Relaxed structures from a DFT study of Ga on In's site next to a vacancy of In in In2O3 (Ia-3); on the In site with 6 O at 2.18 Å and the In site with 6 O at 2.13 to 2.23 Å

They can include metastable forms, forms that only their symmetry keeps from distorting, and reference structures, such as a clean host or a free molecule. Many lattices were held, and may come from another functional. Learned potentials proposed many of the starting structures, and made any amorphous part.

A supercell with the defect (1 Ga, 62 In and 96 O atoms, charge -3), relaxed in r2SCAN:
159
Lattice="0 -10.157 -10.157 0 -10.157 10.157 -10.157 0 10.157" pbc="T T T"
In -2.199 -10.166 -7.62
In -0.001 -7.626 -7.273
O -0.984 -11.591 -6.413
O -1.447 -8.821 -6.065
In -0.003 -15.224 -5.076
In -0.045 -10.154 -5.062
In -5.064 -10.142 -5.062
In -0.001 -5.082 -5.079
In -2.558 -12.33 -5.046
O -1.425 -13.874 -4.105
O -3.611 -8.868 -4.056
O -4.09 -11.501 -3.704
O -0.943 -6.496 -3.73
O -1.442 -11.085 -3.609
In -0.02 -12.667 -2.862
Ga -2.876 -10.128 -2.571
In -2.205 -15.225 -2.538
In -2.172 -5.1 -2.523
In -0.007 -17.774 -2.198
In -5.052 -12.666 -2.219
In -0.016 -7.71 -2.164
O -1.591 -9.059 -1.724
O -3.742 -14.24 -1.427
O -6.43 -11.142 -1.438
O -4.186 -8.8 -1.39
O -0.991 -13.832 -1.348
O -0.961 -3.635 -1.333
O -3.574 -11.424 -1.102
O -1.438 -16.589 -0.979
O -1.411 -6.401 -0.954
In -2.517 -8.051 -0.072
In -5.076 -15.224 -0.003
In -0.01 -15.245 -0.005
In -2.531 -12.991 -0.017
In -7.617 -12.36 -0.006
In -5.069 -10.177 -0.038
In -5.077 -5.088 -0.002
In -2.532 -2.894 -0.002
In 0 -0.003 -0.001
O -3.665 -6.448 0.926
O -3.659 -16.581 0.972
O -6.538 -8.835 0.95
O -1.421 -1.347 0.975
O -1.603 -11.621 1.165
O -0.971 -18.899 1.336
O -4.124 -13.819 1.337
O -6.045 -11.594 1.322
O -4.091 -3.675 1.348
O -1.341 -14.342 1.41
O -8.819 -11.132 1.419
O -3.812 -9.232 1.404
O -1.171 -8.555 1.446
O -6.424 -6.061 1.429
O -1.333 -4.115 1.429
In -0.034 -12.655 2.162
In -5.071 -7.644 2.162
In -0.001 -2.542 2.202
In -2.875 -15.239 2.538
In -7.275 -10.155 2.528
In -2.164 -10.124 2.494
In -2.882 -5.115 2.516
In -5.051 -12.679 2.877
In -0.021 -7.619 2.861
In -5.068 -2.54 2.886
O -8.835 -9.201 3.621
O -6.425 -4.114 3.64
O -1.348 -16.227 3.67
O -6.412 -14.264 3.656
O -9.186 -13.813 3.725
O -3.732 -11.1 3.669
O -6.055 -8.729 3.729
O -4.117 -6.514 3.725
O -1.351 -6.019 3.681
O -3.732 -0.963 3.661
O -4.103 -16.669 3.753
O -0.944 -11.574 3.809
O -3.645 -13.892 4.112
O -6.501 -11.504 4.092
O -8.726 -6.426 4.1
O -3.652 -3.737 4.118
O -1.418 -8.812 4.183
In -7.633 -2.877 5.046
In -2.523 -17.455 5.124
In -5.07 -15.23 5.086
In -7.628 -13.034 5.078
In -2.523 -12.332 5.073
In -5.083 -10.158 5.077
In -7.64 -7.988 5.082
In -2.542 -7.272 5.084
In -5.088 -5.085 5.066
O -6.498 -16.569 6.05
O -8.785 -11.5 5.969
O -6.514 -6.425 6.039
O -1.433 -13.895 6.057
O -3.67 -8.809 6.062
O -6.043 -13.799 6.423
O -4.105 -11.586 6.424
O -9.22 -8.742 6.354
O -0.975 -6.49 6.43
O -6.037 -3.643 6.407
O -6.434 -19.333 6.493
O -3.735 -16.215 6.513
O -8.813 -14.284 6.482
O -1.331 -11.121 6.543
O -6.437 -9.217 6.491
O -3.746 -6.044 6.501
O -8.806 -4.091 6.487
In -5.075 -17.79 7.28
In -0.001 -12.697 7.271
In -5.109 -7.634 7.274
In -7.279 -15.208 7.633
In -2.886 -10.158 7.622
In -7.273 -5.067 7.617
In -8.003 -10.19 7.668
In -5.084 -12.682 7.985
O -8.823 -16.215 8.72
O -3.729 -14.268 8.725
O -8.996 -11.765 8.692
O -6.351 -11.097 8.741
O -1.339 -9.188 8.736
O -8.814 -5.977 8.733
O -6.063 -16.655 8.808
O -4.103 -8.722 8.819
O -6.019 -6.477 8.807
O -9.188 -1.425 8.817
O -8.599 -8.704 9.012
O -8.737 -18.981 9.182
O -6.485 -13.888 9.214
O -3.612 -11.493 9.195
O -6.487 -3.719 9.175
In -7.626 -7.289 10.132
In -7.622 -17.435 10.155
In -7.661 -12.322 10.193
In -5.07 -10.152 10.166
In -2.541 -7.959 10.161
In -10.149 -5.092 10.156
O -8.737 -13.97 11.098
O -6.49 -8.807 11.148
O -8.727 -3.73 11.13
O -9.197 -16.706 11.485
O -5.959 -11.574 11.5
O -9.163 -6.49 11.505
O -3.725 -9.179 11.587
O -6.413 -6.042 11.573
O -8.681 -11.328 11.773
In -5.084 -7.614 12.357
In -7.984 -15.233 12.677
In -7.278 -10.171 12.703
In -7.953 -5.082 12.693
O -8.808 -9.158 13.825
O -9.215 -13.827 13.886
O -6.035 -8.73 13.906
O -6.467 -11.501 14.301
O -8.739 -6.408 14.267
In -10.151 -10.148 15.24
In -7.622 -7.947 15.229
O -8.722 -11.49 16.212
O -9.186 -8.722 16.586
In -7.96 -10.154 17.771
